Relaxed structures: Pm-3n Mo3Ga(111) on P63/mmc Ru(0001)

1 cell of Mo3Ga(111) on 7 of Ru(0001), with [10-1] along [5-4-10]; the film is strained by +2.3% and +2.3% in the plane and −1.8% along its normal. The learned potential PET-MAD placed the film on the substrate, for up to three pairs of terminations. DFT then relaxed up to 6 Å on each side of the interface, with the rest of the substrate held and the rest of the film rigid, and the same atoms of each slab alone.

The interface (9 Ga, 27 Mo and 42 Ru atoms), relaxed in r2SCAN+rVV10:
78
Lattice="-1.3496 7.0126 0 -5.3983 -4.6751 0 0 0 38.4" pbc="T T F"
Ru -5.397 -3.118 7.2
Ru -4.048 -0.78 7.2
Ru -1.349 -0.78 7.2
Ru -5.397 1.557 7.2
Ru -2.698 1.557 7.2
Ru -4.048 3.895 7.2
Ru -1.349 3.895 7.2
Ru -5.398 -1.558 9.252
Ru -2.699 -1.558 9.252
Ru -4.049 0.779 9.252
Ru -1.349 0.78 9.252
Ru -5.398 3.117 9.252
Ru -2.699 3.117 9.252
Ru -1.349 5.455 9.252
Ru -5.399 -3.118 11.403
Ru -4.049 -0.78 11.403
Ru -1.35 -0.78 11.403
Ru -5.399 1.557 11.403
Ru -2.7 1.557 11.403
Ru -4.049 3.895 11.403
Ru -1.35 3.895 11.403
Ru -5.404 -1.566 13.532
Ru -2.699 -1.556 13.537
Ru -4.049 0.771 13.539
Ru -1.359 0.78 13.537
Ru -5.401 3.115 13.528
Ru -2.707 3.12 13.532
Ru -1.347 5.453 13.532
Ru -5.364 -3.133 15.639
Ru -5.404 1.594 15.64
Ru -4.079 3.868 15.642
Ru -1.351 3.893 15.636
Ru -4.055 -0.797 15.673
Ru -1.336 -0.779 15.671
Ru -2.709 1.567 15.674
Ru -2.709 -1.617 17.74
Ru -4.097 0.81 17.74
Ru -1.298 0.796 17.738
Ru -1.282 5.428 17.749
Ru -5.459 -1.61 17.751
Ru -2.715 3.19 17.753
Ru -5.405 3.113 18.392
Mo -4.102 -0.944 19.728
Mo -1.184 -0.746 19.73
Mo -2.814 1.679 19.727
Ga -1.35 3.893 20.091
Mo -5.069 1.39 20.766
Mo -0.311 1.355 20.766
Mo -4.069 4.256 20.759
Ga -2.701 -0.006 21.77
Mo -5.075 -1.378 22.279
Mo -2.701 2.739 22.279
Mo -1.672 5.635 22.277
Ga -5.399 3.113 22.925
Mo -2.366 -1.799 23.688
Mo -4.42 0.606 23.688
Mo -1.311 1.18 23.687
Ga -1.35 3.891 24.389
Mo -4.388 -2.141 25.067
Mo -3.705 2.526 25.067
Mo -1.354 6.613 25.066
Ga -2.699 -0.004 25.765
Mo -5.366 0.403 26.45
Mo -1.012 2.101 26.449
Mo -3.07 4.495 26.45
Ga -5.399 3.111 27.201
Mo -4.045 -1.161 27.875
Mo -1.025 -0.594 27.878
Mo -3.027 1.738 27.875
Ga -1.351 3.891 28.41
Mo -5.142 1.292 29.296
Mo -0.356 1.463 29.298
Mo -3.955 4.243 29.299
Ga -2.703 -0.008 29.961
Mo -5.104 -1.239 30.463
Mo -2.568 2.687 30.459
Mo -1.779 5.544 30.46
Ga -5.403 3.113 31.236

The strained slab of Pm-3n Mo3Ga(111) alone (9 Ga and 27 Mo atoms), relaxed in r2SCAN+rVV10:
36
Lattice="-1.3496 7.0126 0 -5.3983 -4.6751 0 0 0 25.6" pbc="T T F"
Mo -4.13 -0.956 7.064
Mo -1.177 -0.784 7.062
Mo -2.806 1.694 7.061
Ga -1.352 3.881 7.436
Mo -0.405 1.235 8.135
Mo -4.933 1.348 8.134
Mo -4.114 4.371 8.13
Ga -2.701 -0.018 9.092
Mo -5.069 -1.391 9.578
Mo -2.704 2.723 9.578
Mo -1.679 5.63 9.577
Ga -5.402 3.101 10.249
Mo -2.353 -1.823 11.002
Mo -4.441 0.587 11.002
Mo -1.312 1.187 11.004
Ga -1.352 3.88 11.706
Mo -4.39 -2.153 12.383
Mo -3.707 2.514 12.383
Mo -1.356 6.601 12.383
Ga -2.702 -0.017 13.082
Mo -5.369 0.39 13.766
Mo -1.014 2.088 13.765
Mo -3.072 4.482 13.766
Ga -5.401 3.098 14.517
Mo -4.048 -1.173 15.191
Mo -1.028 -0.607 15.194
Mo -3.029 1.726 15.192
Ga -1.354 3.878 15.726
Mo -5.144 1.279 16.613
Mo -0.358 1.45 16.614
Mo -3.957 4.23 16.615
Ga -2.705 -0.021 17.277
Mo -5.106 -1.252 17.78
Mo -2.571 2.674 17.776
Mo -1.781 5.532 17.776
Ga -5.406 3.1 18.552

The interface (9 Ga, 27 Mo and 42 Ru atoms), relaxed in r2SCAN+rVV10:
78
Lattice="-1.3496 7.0126 0 -5.3983 -4.6751 0 0 0 38.4" pbc="T T F"
Ru -5.397 -3.118 7.439
Ru -4.048 -0.78 7.439
Ru -1.349 -0.78 7.439
Ru -5.397 1.557 7.439
Ru -2.698 1.557 7.439
Ru -4.048 3.895 7.439
Ru -1.349 3.895 7.439
Ru -5.398 -1.558 9.491
Ru -2.699 -1.558 9.491
Ru -4.049 0.779 9.491
Ru -1.349 0.78 9.491
Ru -5.398 3.117 9.491
Ru -2.699 3.117 9.491
Ru -1.349 5.455 9.491
Ru -5.399 -3.118 11.642
Ru -4.049 -0.78 11.642
Ru -1.35 -0.78 11.642
Ru -5.399 1.557 11.642
Ru -2.7 1.557 11.642
Ru -4.049 3.895 11.642
Ru -1.35 3.895 11.642
Ru -5.396 -1.56 13.777
Ru -2.704 -1.559 13.781
Ru -4.066 0.783 13.786
Ru -1.356 0.775 13.779
Ru -5.398 3.102 13.787
Ru -2.705 3.121 13.778
Ru -1.343 5.463 13.784
Ru -5.376 -3.138 15.871
Ru -4.024 -0.758 15.901
Ru -1.343 -0.815 15.899
Ru -2.73 1.549 15.873
Ru -4.081 3.906 15.899
Ru -1.34 3.926 15.87
Ru -5.4 1.556 15.995
Ru -5.386 -1.549 17.881
Ru -1.346 0.765 17.877
Ru -2.713 3.123 17.879
Ru -2.7 -1.558 18.068
Ru -4.031 0.833 18.148
Ru -5.452 3.11 18.142
Ru -1.315 5.41 18.148
Ga -1.352 2.336 19.796
Mo -4.267 -0.889 20.154
Mo -1.341 -0.536 20.152
Mo -3.852 3.764 20.153
Ga -5.403 1.559 20.564
Mo -4.96 -2.948 21.511
Mo -2.783 1.094 21.508
Mo -1.718 4.198 21.504
Ga -2.701 -1.556 22.27
Mo -5.06 -0.177 22.863
Mo -0.329 -0.206 22.861
Mo -4.069 2.727 22.861
Ga -1.354 2.339 23.544
Mo -4.068 -2.724 24.281
Mo -3.032 0.213 24.28
Mo -2.355 4.859 24.282
Ga -5.402 1.561 24.972
Mo -5.396 -1.162 25.672
Mo -1.013 0.581 25.673
Mo -3.046 2.926 25.672
Ga -2.702 -1.555 26.371
Mo -4.404 -3.654 27.049
Mo -3.669 0.966 27.044
Mo -1.384 5.032 27.047
Ga -1.355 2.338 27.803
Mo -4.39 -0.984 28.495
Mo -1.364 -0.387 28.497
Mo -3.706 3.709 28.499
Ga -5.402 1.558 28.952
Mo -5.062 -3.022 29.894
Mo -2.796 1.219 29.892
Mo -1.601 4.148 29.894
Ga -2.713 -1.557 30.57
Mo -4.892 -0.028 31.01
Mo -4.274 2.788 30.998
Mo -1.645 6.588 30.992

The strained slab of Pm-3n Mo3Ga(111) alone (9 Ga and 27 Mo atoms), relaxed in r2SCAN+rVV10:
36
Lattice="-1.3496 7.0126 0 -5.3983 -4.6751 0 0 0 25.6" pbc="T T F"
Ga -1.342 2.343 7.076
Mo -4.334 -0.841 7.845
Mo -1.271 -0.491 7.845
Mo -3.83 3.699 7.843
Ga -5.394 1.572 8.292
Mo -4.977 -2.86 8.98
Mo -2.684 1.084 8.978
Mo -1.764 4.142 8.976
Ga -2.695 -1.55 9.841
Mo -5.035 -0.192 10.403
Mo -0.35 -0.201 10.403
Mo -4.047 2.758 10.399
Ga -1.344 2.347 11.071
Mo -4.066 -2.737 11.836
Mo -3.035 0.235 11.834
Mo -2.327 4.864 11.834
Ga -5.394 1.567 12.518
Mo -5.388 -1.155 13.218
Mo -1.005 0.587 13.218
Mo -3.038 2.932 13.217
Ga -2.694 -1.549 13.916
Mo -4.396 -3.648 14.594
Mo -3.66 0.972 14.59
Mo -1.376 5.038 14.593
Ga -1.347 2.344 15.348
Mo -4.381 -0.978 16.04
Mo -1.355 -0.381 16.043
Mo -3.698 3.715 16.045
Ga -5.393 1.564 16.498
Mo -5.054 -3.016 17.439
Mo -2.788 1.225 17.438
Mo -1.592 4.154 17.44
Ga -2.704 -1.55 18.115
Mo -4.266 2.794 18.544
Mo -1.637 6.594 18.537
Mo -4.884 -0.022 18.555
